Relaxed surfaces of Al2Ru2Ti2CoIr (R3m)

Miller indices refer to the conventional cell with roughly a = 4.2 Å, c = 20.7 Å. A slab's termination, or an adsorbate's site, needn't be the most stable one. Unless it was free, the lattice is the bulk crystal's, which may come from another functional.

A (11-20) slab (10 Al, 5 Co, 5 Ir, 10 Ru and 10 Ti atoms), relaxed in r2SCAN:
40
Lattice="7.3412 0 0 -2.4454 6.9193 0 0 0 23.174" pbc="T T F"
Al 7.324 0.03 7.271
Ti 4.93 1.748 7.343
Al 2.387 3.445 7.251
Ru 2.372 0.875 7.445
Ru 4.857 4.356 7.417
Ti -0.035 5.143 7.403
Ir 2.474 6.025 7.43
Co 0.025 2.55 7.549
Ti 1.173 1.706 9.449
Ti 3.702 5.2 9.444
Ru 6.11 0.875 9.464
Ir 3.665 2.589 9.461
Al -1.219 3.471 9.473
Ru 1.185 4.31 9.471
Co -1.238 6.037 9.469
Al 1.172 6.899 9.459
Al 0.015 0.007 11.587
Ru 2.416 0.851 11.587
Ti 4.925 1.739 11.587
Co -0.024 2.588 11.587
Al 2.394 3.439 11.587
Ru 4.896 4.327 11.587
Ti -0.047 5.167 11.587
Ir 2.438 6.05 11.587
Ru 6.11 0.875 13.71
Ti 1.173 1.706 13.725
Ir 3.665 2.589 13.713
Al -1.219 3.471 13.701
Ru 1.185 4.31 13.703
Ti 3.702 5.2 13.73
Co -1.238 6.037 13.705
Al 1.172 6.899 13.715
Co 0.025 2.55 15.625
Ru 2.372 0.875 15.729
Ir 2.474 6.025 15.744
Ti 4.93 1.748 15.831
Ru 4.857 4.356 15.757
Ti -0.035 5.143 15.771
Al 7.324 0.03 15.903
Al 2.387 3.445 15.923

A (01-18) slab (10 Al, 5 Co, 5 Ir, 10 Ru and 10 Ti atoms), relaxed in r2SCAN with the first 8 atoms held:
40
Lattice="4.237 0 0 0 11.9856 0 0 0 23.2495" pbc="T T F"
Ir 2.118 1.495 11.626
Ru 2.118 4.502 11.641
Co 2.118 7.482 11.619
Ti 0 8.961 11.592
Ru 2.118 10.469 11.605
Al 0 11.955 11.588
Ti 0 3.018 11.661
Al 0 6.007 11.652
Al 0 5.997 7.237
Al 0 0.023 7.344
Ti 0 2.94 7.395
Ti 0 9.01 7.422
Ru 2.118 4.512 7.453
Ir 2.118 7.449 7.478
Ru 2.118 10.552 7.479
Co 2.118 1.413 7.562
Ru 0 1.483 9.491
Al 2.118 2.968 9.475
Ir 0 4.49 9.502
Ti 2.118 6.014 9.512
Ru 0 7.515 9.514
Al 2.118 9.019 9.519
Co 0 10.466 9.496
Ti 2.118 11.956 9.461
Co 0 4.486 13.738
Ti 2.118 5.962 13.72
Ru 0 7.477 13.726
Al 2.118 8.973 13.733
Ti 2.118 0.024 13.812
Ru 0 1.523 13.761
Al 2.118 3.018 13.755
Ir 0 10.474 13.753
Co 2.118 1.456 15.682
Ru 2.118 4.525 15.747
Ti 0 2.991 15.795
Ir 2.118 7.43 15.768
Ru 2.118 10.554 15.812
Ti 0 8.972 15.89
Al 0 0.055 15.952
Al 0 5.983 15.954

A (01-15) slab (8 Al, 4 Co, 4 Ir, 8 Ru and 8 Ti atoms), relaxed in r2SCAN with the first 12 atoms held:
32
Lattice="4.237 0 0 2.1185 9.2363 0 0 0 25.3335" pbc="T T F"
Ru 2.118 0.492 10.805
Ti 2.118 8.289 11.165
Ir 4.237 6.799 11.481
Al 2.118 5.305 11.793
Ru 4.237 3.863 12.151
Ti 2.118 2.392 12.484
Co 4.237 0.959 12.85
Al 4.237 8.767 13.22
Ru 2.118 7.299 13.555
Ti 4.237 5.86 13.915
Ir 2.118 4.369 14.231
Al 4.237 2.876 14.543
Co 4.237 5.578 7.66
Al 2.119 4.323 7.768
Ru 4.237 2.932 8.142
Ti 2.118 1.459 8.449
Ir 2.119 9.193 8.84
Al 4.237 7.73 8.965
Ru 2.119 6.317 9.393
Ti 4.237 4.834 9.731
Co 2.119 3.328 10.125
Al 4.237 1.954 10.468
Ru 2.118 1.447 14.899
Ti 2.119 9.221 15.208
Co 4.237 7.779 15.589
Al 2.118 6.315 15.992
Ru 4.237 4.904 16.278
Ti 2.118 3.415 16.708
Ir 4.237 1.914 16.904
Al 2.118 0.594 17.44
Ru 2.119 8.348 17.48
Ti 4.237 6.954 17.786

A (0001) slab (4 Al, 2 Co, 2 Ir, 4 Ru and 4 Ti atoms), relaxed in r2SCAN with the first 6 atoms held:
16
Lattice="4.237 0 0 -2.1185 3.6693 0 0 0 27.7029" pbc="T T F"
Al 0 2.446 11.611
Ir 0 0 12.523
Ti 2.118 1.223 13.431
Ru 0 2.446 14.272
Al 0 0 15.15
Co 2.118 1.223 15.975
Ru 0 0 7.539
Al 2.118 1.223 8.245
Co 0 2.446 9.067
Ti 0 0 9.829
Ru 2.118 1.223 10.797
Ti 0 2.446 16.795
Ru 0 0 17.71
Al 2.118 1.223 18.636
Ir 0 2.446 19.4
Ti 0 0 20.21
